Relaxed structures from a DFT study of interstitial H near the interface of Al2O3 on GaN(0001)

They can include metastable forms and reference structures, such as a clean host or a free molecule. Learned potentials proposed many of the starting structures, and made any amorphous part.

A periodic cell (Al52Ga75H5N75O79, charge -1), relaxed in r2SCAN:
286
Lattice="11.4785 0 0 -0.4415 11.47 0 -0.3313 -0.3754 23.6772" pbc="T T T"
N 7.856 5.503 0.024
N 0.797 10.089 0.027
N 8.738 2.462 0.097
N 2.529 4.011 0.069
N 10.952 4.794 0.11
N 6.961 8.563 0.146
N 6.539 0.18 0.236
N 0.336 1.688 0.17
N 4.748 6.276 0.157
N 1.686 7.07 0.238
N 3.905 9.371 0.193
N 10.047 7.846 0.279
N 9.149 10.896 0.275
Ga 5.158 1.49 0.682
Ga 2.158 2.197 0.694
Ga 7.359 3.743 0.678
Ga 4.321 4.476 0.739
Ga 10.475 3.012 0.758
Ga 1.225 5.251 0.791
Ga 9.571 6.016 0.79
Ga 6.554 6.758 0.772
Ga 3.478 7.577 0.826
Ga 0.345 8.359 0.837
Ga 5.669 9.836 0.836
Ga 2.544 10.635 0.753
Ga 10.965 11.336 0.786
Ga 8.301 0.742 0.859
Ga 8.684 9.09 0.886
N 2.114 2.204 2.647
N 5.181 1.45 2.667
N 10.506 2.975 2.695
N 7.407 3.732 2.671
N 4.331 4.5 2.684
N 1.229 5.265 2.718
N 9.597 6.034 2.724
N 6.529 6.797 2.726
N 2.539 10.632 2.712
N 10.951 11.358 2.715
N 8.289 0.704 2.781
N 3.43 7.566 2.759
N 0.356 8.325 2.768
N 8.719 9.098 2.803
N 5.645 9.864 2.768
Ga 0.353 1.687 3.334
Ga 5.65 3.223 3.338
Ga 2.568 3.983 3.329
Ga 6.507 0.197 3.379
Ga 3.421 0.952 3.368
Ga 8.747 2.496 3.395
Ga 10.931 4.764 3.357
Ga 7.839 5.506 3.361
Ga 4.762 6.279 3.36
Ga 1.667 7.027 3.42
Ga 10.056 7.809 3.392
Ga 6.954 8.576 3.411
Ga 3.863 9.362 3.383
Ga 0.794 10.109 3.407
Ga 9.179 10.89 3.401
N 2.629 4.004 5.242
N 6.516 0.193 5.325
N 3.398 0.964 5.322
N 0.333 1.615 5.25
N 8.785 2.485 5.345
N 5.673 3.225 5.295
N 10.879 4.809 5.267
N 7.83 5.527 5.311
N 4.764 6.308 5.311
N 10.052 7.827 5.339
N 3.857 9.359 5.331
N 0.786 10.081 5.348
N 9.17 10.878 5.346
N 1.652 6.995 5.362
N 6.96 8.596 5.351
Ga 4.341 4.506 5.911
Ga 8.298 0.706 5.965
Ga 5.167 1.458 5.952
Ga 2.023 2.287 6.004
Ga 10.628 2.999 6.012
Ga 7.436 3.734 5.957
Ga 1.196 5.132 6.02
Ga 9.595 6.04 5.951
Ga 6.524 6.804 5.954
Ga 3.41 7.557 5.954
Ga 0.351 8.293 5.99
Ga 8.738 9.1 5.978
Ga 5.627 9.879 5.961
Ga 2.536 10.651 5.977
Ga 10.946 11.366 5.977
H 0.798 3.489 6.638
N -0.076 -0.089 7.944
N 8.287 0.666 7.923
N 5.181 1.449 7.904
N 7.404 3.741 7.913
N 4.306 4.511 7.867
N 9.606 6.021 7.913
N 6.538 6.815 7.901
N 3.428 7.578 7.908
N 0.343 8.323 7.949
N 8.763 9.093 7.931
N 5.631 9.883 7.912
N 2.536 10.623 7.931
N 2.13 2.167 7.996
N 10.471 2.941 8.003
N 1.224 5.307 8.03
Ga 5.624 3.237 8.505
Ga 2.557 3.976 8.546
Ga 4.761 6.297 8.487
Ga 6.976 8.618 8.515
Ga 3.864 9.362 8.539
Ga 6.512 0.203 8.557
Ga 3.438 0.917 8.603
Ga 0.35 1.68 8.629
Ga 8.714 2.446 8.564
Ga 10.908 4.745 8.583
Ga 7.843 5.527 8.555
Ga 1.679 7.079 8.595
Ga 10.066 7.787 8.582
Ga 0.787 10.094 8.608
Ga 9.195 10.886 8.575
N 5.625 3.257 10.44
N 4.777 6.323 10.415
N 6.483 0.252 10.512
N 8.723 2.447 10.511
N 2.6 3.978 10.519
N 7.811 5.536 10.525
N 10.068 7.756 10.544
N 6.987 8.668 10.451
N 3.853 9.376 10.487
N 9.216 10.89 10.528
N 3.407 0.919 10.566
N 0.342 1.637 10.64
N 10.868 4.749 10.571
N 1.697 7.045 10.59
N 0.8 10.027 10.582
Ga 1.221 5.223 10.998
Ga 10.468 2.93 11.137
Ga 7.384 3.724 11.057
Ga 4.37 4.561 11.071
Ga 6.508 6.871 11.065
Ga 3.489 7.591 11.094
Ga 8.773 9.113 11.086
Ga 5.63 9.925 11.06
Ga 8.274 0.663 11.191
Ga 5.145 1.525 11.183
Ga 2.123 2.213 11.199
Ga 2.537 10.611 11.213
Ga 9.533 6.022 11.273
Ga 0.336 8.247 11.256
Ga -0.513 11.278 11.296
H 8.297 0.579 12.725
O 1.103 5.033 12.84
O 6.579 7.386 12.835
O 7.312 3.385 12.89
O 4.77 4.79 12.92
O 3.879 7.513 12.899
O 9.07 8.971 12.923
O 5.338 9.996 12.881
O 4.785 1.954 12.963
O 1.836 2.455 13.047
O 10.395 3.006 13.089
O 9.027 6.139 13.14
O -0.251 10.712 13.097
O 2.558 10.837 13.107
O 0.217 7.865 13.175
Al 5.603 3.329 13.748
Al 8.136 7.679 13.656
Al 0.514 3.589 13.782
Al 5.294 8.381 13.805
Al 8.731 2.915 13.884
Al 4.02 6.07 13.924
Al 0.832 6.384 13.932
Al 4.171 10.889 13.938
Al 10.566 9.209 14.065
Al 1.129 11.152 14.302
Al 2.851 2.414 14.519
O 8.645 1.344 14.754
O -0.297 5.25 14.83
O 2.418 6.21 14.767
Al 9.335 5.746 14.914
O 6.963 8.623 14.855
O 5.526 0.472 15.015
O 4.113 3.621 15.002
O 4.251 9.42 14.977
O 5.078 6.857 15.068
O 9.644 7.634 15.109
O 0.409 0.8 15.161
O 3.034 0.766 15.234
O 6.636 2.988 15.24
O 8.972 4.025 15.19
O 0.713 9.647 15.24
O 9.438 10.253 15.217
Al 10.138 0.51 15.36
O 1.358 3.16 15.36
Al 7.014 1.184 15.59
O 7.524 5.947 15.66
Al 7.957 9.646 15.941
Al 6.497 7.323 16.127
Al 7.458 4.228 16.296
Al 4.488 0.85 16.501
Al 2.411 6.498 16.514
Al 0.624 1.977 16.625
Al -0.168 5.065 16.629
O 7.248 11.099 16.555
Al 4.345 3.975 16.73
Al 4.064 9.163 16.665
O 10.323 1.436 16.84
O 2.576 8.224 16.849
O 0.743 6.485 16.928
Al 0.976 9.126 16.894
O 9.724 5.835 16.965
Al 9.619 7.621 17.021
O 7.967 8.281 17.086
O 6.14 1.444 17.21
O 3.813 2.381 17.288
O 5.921 4.535 17.379
O 3.232 5.228 17.418
O 5.325 8.062 17.35
O 10.769 8.911 17.439
O -0.031 3.551 17.503
O 3.97 10.76 17.458
O 8.502 3.825 17.777
Al 9.568 2.468 18.02
Al 7.145 0.375 18.076
O 1.498 1.394 18.108
O 1.556 9.87 18.477
Al 9.058 5.369 18.696
O 8.492 1.199 18.752
Al 3.311 2.335 18.98
O 9.696 7.237 19.006
Al 5.069 7.687 19.065
Al 10.263 9.307 19.124
Al 1.526 -0.009 19.207
Al 5.891 4.65 19.209
O 5.902 10.803 19.248
O 2.13 3.685 19.336
O 8.672 10.131 19.34
O -0.636 11.025 19.314
Al 0.308 3.476 19.382
O 10.708 4.97 19.44
Al 2.926 5.328 19.372
O 4.645 6.022 19.423
O 3.744 8.823 19.413
Al 4.086 10.662 19.358
O 10.563 2.202 19.503
O 1.678 6.652 19.464
O 3.393 0.614 19.594
Al 9.856 0.508 19.674
O 4.806 3.282 19.671
O 7.536 5.223 19.704
Al 1.944 8.457 19.651
Al -0.193 6.675 19.811
O 6.498 8.101 19.932
Al 7.108 9.694 19.861
O 0.117 8.51 20.077
O 1.579 -0.27 21.134
O 6.731 2.094 21.323
O 0.535 3.634 21.301
O 3.044 5.14 21.295
O 3.976 10.628 21.319
O 9.315 0.635 21.403
O 3.398 2.292 21.538
O 5.803 4.782 21.518
O 10.781 6.326 21.548
O 2.043 8.662 21.468
Al 5.241 2.945 21.562
O 8.96 3.864 21.569
O 7.235 9.768 21.629
Al 3.164 0.464 21.681
Al 7.601 5.141 21.654
O 8.02 6.932 21.72
O 4.826 7.655 21.734
O 10.02 9.275 21.722
Al 0.477 9.6 21.765
Al 8.343 2.14 21.892
Al 2.232 3.65 21.867
Al 10.605 4.527 21.913
Al 6.629 8.079 21.891
Al 4.474 5.907 21.977
Al 3.664 9.014 22.021
Al 9.629 7.537 22.135
Al 8.757 10.487 22.14
H -0.015 1.29 22.826
H 6.245 -0.225 22.892
H 1.356 6.73 22.896
N 3.095 0.514 23.643
N 5.264 2.867 23.634

A periodic cell (Al52Ga75H5N75O79, charge -1), relaxed in r2SCAN:
286
Lattice="11.4785 0 0 -0.4415 11.47 0 -0.3313 -0.3754 23.6772" pbc="T T T"
N 7.868 5.507 0.025
N 0.801 10.088 0.026
N 8.743 2.462 0.093
N 2.528 4.016 0.075
N 10.96 4.791 0.116
N 6.962 8.559 0.14
N 6.542 0.175 0.218
N 0.346 1.692 0.17
N 4.752 6.271 0.165
N 3.91 9.369 0.193
N 1.688 7.066 0.257
N 10.055 7.832 0.28
N 9.161 10.888 0.268
Ga 5.168 1.487 0.678
Ga 2.17 2.199 0.692
Ga 7.355 3.747 0.664
Ga 8.304 0.734 0.837
Ga 10.48 3.011 0.758
Ga 4.315 4.474 0.753
Ga 1.225 5.246 0.813
Ga 9.583 6.004 0.808
Ga 6.56 6.755 0.773
Ga 3.484 7.577 0.828
Ga 0.347 8.364 0.842
Ga 5.675 9.836 0.835
Ga 2.547 10.632 0.753
Ga 10.973 11.34 0.786
Ga 8.688 9.079 0.873
N 2.138 2.211 2.645
N 7.386 3.745 2.644
N 5.2 1.446 2.661
N 10.507 2.972 2.695
N 4.309 4.499 2.708
N 1.224 5.266 2.75
N 6.53 6.792 2.727
N 2.539 10.628 2.712
N 10.958 11.377 2.714
N 8.295 0.694 2.752
N 9.618 6.008 2.753
N 3.437 7.57 2.76
N 0.355 8.34 2.773
N 8.722 9.072 2.782
N 5.653 9.865 2.767
Ga 3.444 0.942 3.346
Ga 0.375 1.704 3.329
Ga 8.721 2.497 3.343
Ga 5.643 3.222 3.334
Ga 6.531 0.196 3.391
Ga 2.552 3.981 3.363
Ga 10.939 4.73 3.414
Ga 7.841 5.503 3.363
Ga 4.764 6.279 3.364
Ga 1.669 7.049 3.406
Ga 10.06 7.798 3.397
Ga 6.958 8.573 3.409
Ga 3.871 9.368 3.383
Ga 0.786 10.129 3.428
Ga 9.181 10.871 3.371
N 0.438 1.715 5.241
N 6.564 0.196 5.335
N 3.457 0.936 5.303
N 8.685 2.525 5.257
N 5.63 3.235 5.293
N 2.55 4.002 5.319
N 7.842 5.533 5.313
N 4.756 6.298 5.315
N 10.067 7.781 5.343
N 6.954 8.584 5.348
N 3.867 9.368 5.331
N 9.169 10.799 5.278
N 10.934 4.702 5.361
N 1.657 7.045 5.35
N 0.759 10.135 5.366
Ga 7.396 3.751 5.941
Ga 4.314 4.508 5.93
Ga 11.307 0.003 6.023
Ga 8.406 0.712 5.997
Ga 5.218 1.444 5.952
Ga 2.133 2.208 5.956
Ga 10.486 2.835 6.016
Ga 1.206 5.25 5.989
Ga 9.621 5.994 5.97
Ga 6.526 6.802 5.955
Ga 3.427 7.575 5.953
Ga 0.338 8.342 5.99
Ga 8.744 9.069 5.962
Ga 5.646 9.893 5.963
Ga 2.527 10.639 5.977
H 10.079 1.197 6.644
N 5.168 1.456 7.904
N 2.094 2.201 7.93
N 7.416 3.74 7.903
N 4.316 4.513 7.878
N 9.607 6.033 7.926
N 6.543 6.817 7.902
N 3.429 7.576 7.904
N 0.352 8.308 7.949
N 8.766 9.1 7.922
N 5.63 9.882 7.916
N 2.543 10.627 7.931
N -0.04 -0.125 8.006
N 8.248 0.661 7.975
N 10.532 3.006 8.01
N 1.224 5.268 7.966
Ga 8.748 2.448 8.548
Ga 5.639 3.233 8.508
Ga 2.568 3.978 8.537
Ga 4.77 6.303 8.488
Ga 6.983 8.625 8.514
Ga 3.868 9.363 8.54
Ga 6.49 0.204 8.581
Ga 3.417 0.935 8.579
Ga 0.338 1.67 8.627
Ga 10.911 4.777 8.601
Ga 7.846 5.527 8.555
Ga 1.682 7.056 8.574
Ga 10.065 7.8 8.582
Ga 0.806 10.072 8.628
Ga 9.197 10.896 8.582
N 5.629 3.256 10.443
N 4.78 6.326 10.414
N 6.466 0.258 10.54
N 3.394 0.927 10.544
N 8.736 2.46 10.498
N 2.6 3.978 10.505
N 7.814 5.538 10.525
N 10.069 7.761 10.545
N 6.989 8.672 10.452
N 3.856 9.375 10.488
N 9.213 10.893 10.54
N 0.342 1.639 10.636
N 10.879 4.764 10.586
N 1.7 7.031 10.568
N 0.81 10.013 10.599
Ga 1.23 5.22 11.013
Ga 10.476 2.937 11.137
Ga 7.391 3.724 11.053
Ga 4.374 4.564 11.066
Ga 6.511 6.874 11.065
Ga 3.489 7.59 11.091
Ga 8.774 9.117 11.092
Ga 5.631 9.924 11.069
Ga 8.274 0.675 11.184
Ga 5.127 1.532 11.191
Ga 2.115 2.215 11.191
Ga 2.542 10.613 11.21
Ga 9.535 6.03 11.277
Ga 0.341 8.237 11.255
Ga -0.509 11.273 11.293
H 8.307 0.624 12.72
O 6.579 7.385 12.835
O 7.314 3.376 12.885
O 4.777 4.798 12.912
O 1.13 5.026 12.851
O 3.873 7.508 12.899
O 9.073 8.966 12.928
O 5.336 9.987 12.889
O 4.736 1.988 12.973
O 1.838 2.445 13.034
O 10.405 3.008 13.089
O 9.029 6.138 13.143
O -0.248 10.709 13.098
O 2.565 10.839 13.1
O 0.224 7.854 13.171
Al 5.609 3.342 13.749
Al 8.136 7.676 13.658
Al 0.531 3.578 13.787
Al 5.293 8.374 13.808
Al 8.739 2.909 13.88
Al 4.02 6.065 13.927
Al 0.841 6.379 13.939
Al 4.169 10.878 13.949
Al 10.571 9.204 14.065
Al 1.135 11.147 14.297
Al 2.895 2.403 14.478
O 8.658 1.343 14.759
O -0.288 5.245 14.833
O 2.423 6.212 14.777
Al 9.341 5.743 14.915
O 6.967 8.62 14.856
O 5.54 0.472 15.002
O 4.124 3.64 14.998
O 4.25 9.413 14.985
O 5.084 6.855 15.066
O 9.654 7.632 15.11
O 0.424 0.794 15.161
O 3.055 0.759 15.222
O 6.642 2.985 15.236
O 8.975 4.023 15.184
O 0.723 9.64 15.237
O 9.447 10.251 15.219
O 1.39 3.146 15.348
Al 10.152 0.507 15.361
Al 7.025 1.181 15.586
O 7.529 5.945 15.658
Al 7.964 9.642 15.94
Al 6.502 7.321 16.127
Al 7.463 4.225 16.293
Al 4.5 0.849 16.495
Al 2.414 6.498 16.523
Al 0.647 1.979 16.617
Al -0.163 5.068 16.633
O 7.254 11.095 16.553
Al 4.348 3.977 16.728
Al 4.069 9.16 16.674
O 10.342 1.436 16.839
O 0.743 6.492 16.931
O 2.582 8.223 16.858
Al 0.981 9.123 16.894
O 9.726 5.832 16.962
Al 9.626 7.619 17.022
O 7.974 8.278 17.086
O 6.15 1.442 17.204
O 3.824 2.38 17.281
O 5.927 4.532 17.377
O 3.236 5.226 17.421
O 5.331 8.057 17.352
O 10.774 8.913 17.438
O -0.011 3.551 17.496
O 3.98 10.762 17.458
O 8.511 3.821 17.773
Al 9.577 2.465 18.014
Al 7.153 0.372 18.073
O 1.516 1.396 18.11
O 1.563 9.871 18.476
O 8.501 1.196 18.746
Al 9.063 5.366 18.694
Al 3.307 2.33 18.97
O 9.703 7.236 19.003
Al 5.075 7.683 19.067
Al 10.271 9.306 19.123
Al 1.535 -0.01 19.208
Al 5.896 4.646 19.207
O 5.91 10.803 19.248
O 2.136 3.684 19.337
O 8.681 10.13 19.341
O -0.627 11.026 19.312
Al 0.315 3.477 19.379
O 10.717 4.97 19.43
Al 2.934 5.325 19.376
O 4.652 6.019 19.423
O 3.751 8.822 19.412
Al 4.095 10.663 19.359
O 10.57 2.203 19.498
O 1.687 6.65 19.464
O 3.401 0.613 19.597
Al 1.952 8.455 19.649
Al 9.864 0.509 19.671
O 4.807 3.282 19.671
O 7.541 5.218 19.703
Al -0.185 6.672 19.807
O 6.504 8.099 19.932
Al 7.116 9.692 19.859
O 0.126 8.508 20.073
O 1.586 -0.273 21.134
O 6.735 2.099 21.325
O 0.54 3.634 21.302
O 3.051 5.138 21.299
O 3.982 10.626 21.32
O 9.321 0.634 21.4
O 3.399 2.292 21.544
O 5.81 4.782 21.522
O 10.79 6.321 21.545
O 2.049 8.659 21.467
Al 5.24 2.947 21.56
O 8.969 3.865 21.569
O 7.243 9.765 21.627
Al 3.169 0.463 21.681
Al 7.609 5.141 21.654
O 8.028 6.931 21.717
O 4.83 7.65 21.734
O 10.029 9.266 21.72
Al 0.484 9.596 21.765
Al 8.348 2.14 21.889
Al 2.235 3.651 21.871
Al 10.613 4.525 21.92
Al 6.634 8.076 21.888
Al 4.48 5.903 21.985
Al 3.669 9.011 22.021
Al 9.638 7.529 22.136
Al 8.767 10.482 22.134
H -0.004 1.295 22.826
H 6.238 -0.235 22.875
H 1.352 6.715 22.914
N 3.102 0.511 23.644
N 5.259 2.87 23.634

A periodic cell (Al52Ga75H5N75O79, charge -1), relaxed in r2SCAN:
286
Lattice="11.4785 0 0 -0.4415 11.47 0 -0.3313 -0.3754 23.6772" pbc="T T T"
N 7.86 5.51 0.026
N 0.786 10.096 0.024
N 8.743 2.461 0.101
N 2.522 4.015 0.066
N 10.947 4.792 0.114
N 6.543 0.177 0.221
N 0.333 1.694 0.178
N 4.749 6.273 0.157
N 1.685 7.077 0.236
N 6.961 8.562 0.15
N 3.909 9.368 0.183
N 10.043 7.842 0.286
N 9.154 10.897 0.286
Ga 5.162 1.489 0.663
Ga 2.155 2.2 0.692
Ga 7.361 3.747 0.666
Ga 4.312 4.475 0.742
Ga 2.542 10.626 0.732
Ga 10.477 3.014 0.774
Ga 1.218 5.259 0.785
Ga 9.573 6.013 0.804
Ga 6.551 6.757 0.778
Ga 3.483 7.576 0.823
Ga 0.341 8.366 0.833
Ga 5.668 9.839 0.835
Ga 10.966 11.349 0.805
Ga 8.296 0.74 0.859
Ga 8.682 9.092 0.893
N 5.186 1.449 2.636
N 2.115 2.208 2.647
N 7.413 3.741 2.647
N 10.511 2.978 2.72
N 4.308 4.493 2.688
N 1.212 5.287 2.711
N 9.607 6.027 2.747
N 6.523 6.794 2.734
N 2.533 10.606 2.679
N 10.953 11.389 2.743
N 8.282 0.702 2.781
N 3.438 7.56 2.755
N 0.347 8.34 2.762
N 8.718 9.102 2.811
N 5.645 9.868 2.767
Ga 3.43 0.924 3.311
Ga 5.653 3.223 3.309
Ga 2.537 3.996 3.329
Ga 6.495 0.205 3.393
Ga 0.374 1.712 3.384
Ga 8.733 2.495 3.376
Ga 10.94 4.76 3.386
Ga 7.837 5.507 3.363
Ga 4.756 6.26 3.382
Ga 1.668 7.053 3.393
Ga 10.054 7.812 3.394
Ga 6.948 8.577 3.417
Ga 3.866 9.357 3.376
Ga 0.793 10.12 3.403
Ga 9.177 10.899 3.409
N 3.409 0.848 5.224
N 5.718 3.245 5.229
N 2.477 4.053 5.242
N 6.491 0.212 5.337
N 0.396 1.712 5.336
N 8.765 2.474 5.329
N 10.923 4.763 5.337
N 7.85 5.535 5.311
N 4.748 6.25 5.329
N 1.652 7.065 5.339
N 10.054 7.817 5.342
N 3.869 9.332 5.324
N 0.767 10.104 5.344
N 6.956 8.594 5.356
N 9.183 10.896 5.354
Ga 7.425 3.745 5.939
Ga -0.076 -0.056 5.992
Ga 8.268 0.694 5.965
Ga 5.099 1.527 5.981
Ga 2.234 2.24 6.002
Ga 10.538 2.961 5.979
Ga 4.283 4.388 5.958
Ga 1.208 5.28 5.969
Ga 9.602 6.034 5.967
Ga 6.508 6.789 5.952
Ga 3.437 7.543 5.952
Ga 0.335 8.331 5.989
Ga 8.738 9.103 5.975
Ga 5.625 9.894 5.963
Ga 2.539 10.608 5.958
H 3.851 2.713 6.607
N 8.298 0.67 7.924
N 10.507 2.957 7.946
N 7.404 3.742 7.899
N 4.321 4.562 7.925
N 9.604 6.025 7.921
N 6.544 6.821 7.901
N 3.422 7.587 7.907
N 0.344 8.317 7.946
N 8.764 9.093 7.928
N 5.635 9.879 7.917
N 2.531 10.637 7.918
N -0.08 -0.097 7.953
N 5.209 1.418 7.955
N 2.049 2.192 7.998
N 1.215 5.263 7.954
Ga 8.727 2.458 8.537
Ga 5.618 3.233 8.508
Ga 2.575 3.975 8.541
Ga 4.77 6.326 8.504
Ga 6.978 8.617 8.514
Ga 3.86 9.376 8.537
Ga 6.528 0.193 8.58
Ga 3.423 0.946 8.585
Ga 0.326 1.668 8.643
Ga 10.905 4.75 8.572
Ga 7.836 5.527 8.553
Ga 1.677 7.057 8.57
Ga 10.063 7.791 8.583
Ga 0.792 10.092 8.607
Ga 9.195 10.881 8.574
N 5.627 3.259 10.447
N 4.781 6.34 10.432
N 6.498 0.251 10.54
N 8.735 2.46 10.482
N 2.597 3.983 10.515
N 7.811 5.537 10.524
N 10.068 7.757 10.543
N 6.989 8.669 10.453
N 3.852 9.385 10.487
N 9.216 10.888 10.527
N 3.397 0.929 10.553
N 0.33 1.635 10.649
N 10.874 4.748 10.557
N 1.695 7.035 10.564
N 0.8 10.025 10.58
Ga 1.222 5.221 11.001
Ga 10.468 2.934 11.143
Ga 7.387 3.723 11.05
Ga 4.373 4.569 11.064
Ga 6.511 6.875 11.073
Ga 3.485 7.599 11.092
Ga 8.772 9.114 11.088
Ga 5.633 9.925 11.068
Ga 8.289 0.676 11.186
Ga 5.142 1.526 11.178
Ga 2.115 2.218 11.193
Ga 0.338 8.243 11.246
Ga 2.536 10.62 11.208
Ga 9.533 6.023 11.267
Ga -0.515 11.274 11.299
H 8.37 0.644 12.72
O 1.098 5.034 12.838
O 6.577 7.388 12.842
O 7.313 3.376 12.882
O 4.767 4.79 12.919
O 3.869 7.519 12.901
O 9.069 8.97 12.925
O 5.335 9.998 12.888
O 4.771 1.952 12.963
O 1.833 2.456 13.041
O 10.393 3.013 13.089
O 9.029 6.14 13.136
O -0.252 10.708 13.098
O 2.555 10.839 13.101
O 0.22 7.862 13.166
Al 5.601 3.326 13.744
Al 8.136 7.679 13.66
Al 0.515 3.588 13.784
Al 5.288 8.386 13.809
Al 8.728 2.908 13.883
Al 4.02 6.073 13.92
Al 0.832 6.384 13.933
Al 4.165 10.896 13.941
Al 10.566 9.207 14.065
Al 1.129 11.147 14.301
Al 2.858 2.408 14.507
O 8.646 1.343 14.763
O -0.295 5.248 14.832
O 2.418 6.206 14.765
Al 9.336 5.743 14.91
O 6.961 8.626 14.858
O 5.529 0.474 15.017
O 4.115 3.616 15.001
O 4.245 9.425 14.98
O 5.074 6.861 15.069
O 9.646 7.632 15.106
O 0.412 0.794 15.163
O 3.039 0.76 15.228
O 6.638 2.987 15.235
O 8.969 4.024 15.185
O 0.712 9.639 15.238
O 9.438 10.252 15.219
Al 10.14 0.508 15.365
O 1.364 3.153 15.355
Al 7.015 1.185 15.594
O 7.523 5.948 15.656
Al 7.955 9.646 15.944
Al 6.496 7.324 16.127
Al 7.456 4.229 16.291
Al 4.49 0.851 16.502
Al 2.413 6.499 16.512
Al 0.628 1.979 16.624
Al -0.166 5.071 16.632
O 7.247 11.099 16.56
Al 4.342 3.973 16.729
Al 4.065 9.165 16.668
O 10.326 1.442 16.84
O 0.742 6.497 16.919
O 2.58 8.224 16.85
Al 0.974 9.117 16.893
O 9.723 5.834 16.963
Al 9.619 7.62 17.019
O 7.968 8.279 17.085
O 6.141 1.447 17.212
O 3.813 2.38 17.29
O 5.92 4.534 17.375
O 3.228 5.226 17.416
O 5.326 8.064 17.352
O 10.767 8.912 17.437
O -0.02 3.556 17.502
O 3.972 10.762 17.461
O 8.502 3.825 17.773
Al 9.564 2.467 18.022
Al 7.143 0.376 18.08
O 1.498 1.393 18.107
O 1.554 9.867 18.475
Al 9.057 5.37 18.694
O 8.492 1.199 18.755
Al 3.312 2.335 18.984
O 9.695 7.238 19.004
Al 5.07 7.688 19.067
Al 10.26 9.306 19.122
Al 1.524 -0.01 19.204
Al 5.892 4.651 19.206
O 2.131 3.686 19.339
O 8.671 10.132 19.341
O 5.901 10.806 19.254
O -0.637 11.024 19.31
Al 0.307 3.478 19.381
O 10.707 4.972 19.437
Al 2.925 5.33 19.372
O 4.645 6.022 19.419
O 3.742 8.822 19.417
Al 4.086 10.663 19.36
O 10.563 2.204 19.501
O 1.674 6.652 19.463
O 3.391 0.613 19.594
Al 9.857 0.508 19.676
O 4.81 3.282 19.671
O 7.536 5.223 19.701
Al 1.941 8.457 19.651
Al -0.197 6.676 19.814
O 6.498 8.104 19.935
Al 7.108 9.698 19.867
O 0.113 8.511 20.077
O 1.576 -0.27 21.13
O 6.733 2.094 21.329
O 0.532 3.638 21.301
O 3.045 5.142 21.294
O 3.974 10.629 21.317
O 9.318 0.634 21.407
O 3.396 2.294 21.534
O 5.806 4.784 21.517
O 2.039 8.664 21.468
Al 5.242 2.947 21.561
O 8.959 3.864 21.57
O 10.777 6.325 21.551
O 7.237 9.769 21.635
Al 3.16 0.465 21.676
Al 7.602 5.144 21.654
O 8.019 6.934 21.719
O 4.828 7.652 21.732
O 10.016 9.272 21.726
Al 0.47 9.603 21.763
Al 8.345 2.139 21.896
Al 2.231 3.652 21.864
Al 10.602 4.525 21.917
Al 6.629 8.079 21.895
Al 4.476 5.905 21.979
Al 3.664 9.012 22.013
Al 9.626 7.535 22.142
Al 8.76 10.487 22.149
H -0.028 1.294 22.834
H 6.255 -0.234 22.878
H 1.357 6.74 22.894
N 3.091 0.515 23.636
N 5.261 2.873 23.628
